Relaxed structures: P63mc CdS(11-20) on F-43m BAs(110)

2 cells of CdS(11-20) on 6 of BAs(110), with [0001] along [1-10]; the film is strained by +0.0% and −0.2% in the plane and +0.1% along its normal. The learned potential PET-MAD placed the film on the substrate, for up to three pairs of terminations. DFT then relaxed up to 6 Å on each side of the interface, with the rest of the substrate held and the rest of the film rigid, and the same atoms of each slab alone.

The strained slab of P63mc CdS(11-20) alone (36 Cd and 36 S atoms), relaxed in r2SCAN+rVV10:
72
Lattice="6.7606 0 0 0 14.3414 0 0 0 30.24" pbc="T T F"
S 0.297 0.481 6.695
S 3.677 5 6.692
S 0.297 7.652 6.695
S 3.677 12.171 6.692
Cd 5.98 5.538 7.31
Cd 2.601 7.113 7.31
Cd 5.98 12.709 7.31
Cd 2.601 14.284 7.31
Cd 6.306 1.577 8.819
Cd 2.927 3.904 8.817
Cd 6.306 8.748 8.819
Cd 2.927 11.075 8.817
S 3.741 1.502 8.918
S 0.361 3.981 8.918
S 3.741 8.672 8.918
S 0.361 11.152 8.918
S 0.363 0.375 10.942
S 3.743 5.106 10.942
S 0.363 7.546 10.942
S 3.743 12.277 10.942
Cd 2.911 0.329 11.013
Cd 6.29 5.151 11.012
Cd 2.911 7.5 11.013
Cd 6.29 12.322 11.012
S 3.775 1.544 13.042
Cd 6.315 1.542 13.04
S 0.395 3.938 13.04
Cd 2.935 3.94 13.042
S 3.775 8.715 13.042
Cd 6.315 8.712 13.04
S 0.395 11.108 13.04
Cd 2.935 11.111 13.042
S 0.395 0.352 15.118
Cd 2.935 0.355 15.12
S 3.775 5.13 15.119
Cd 6.315 5.127 15.118
S 0.395 7.523 15.118
Cd 2.935 7.526 15.12
S 3.775 12.3 15.119
Cd 6.315 12.298 15.118
S 3.775 1.544 17.197
Cd 6.315 1.542 17.196
S 0.395 3.938 17.196
Cd 2.935 3.94 17.198
S 3.775 8.715 17.197
Cd 6.315 8.712 17.196
S 0.395 11.108 17.196
Cd 2.935 11.111 17.198
Cd 2.912 0.328 19.226
Cd 6.29 5.152 19.224
Cd 2.912 7.499 19.226
Cd 6.29 12.323 19.224
S 0.365 0.376 19.298
S 3.743 5.105 19.301
S 0.365 7.547 19.298
S 3.743 12.276 19.301
S 3.74 1.502 21.323
S 0.358 3.982 21.319
S 3.74 8.672 21.323
S 0.358 11.152 21.319
Cd 6.305 1.576 21.42
Cd 2.924 3.904 21.424
Cd 6.305 8.747 21.42
Cd 2.924 11.075 21.424
Cd 5.979 5.534 22.929
Cd 2.599 7.115 22.931
Cd 5.979 12.705 22.929
Cd 2.599 14.286 22.931
S 0.295 0.481 23.546
S 3.675 5 23.548
S 0.295 7.652 23.546
S 3.675 12.171 23.548
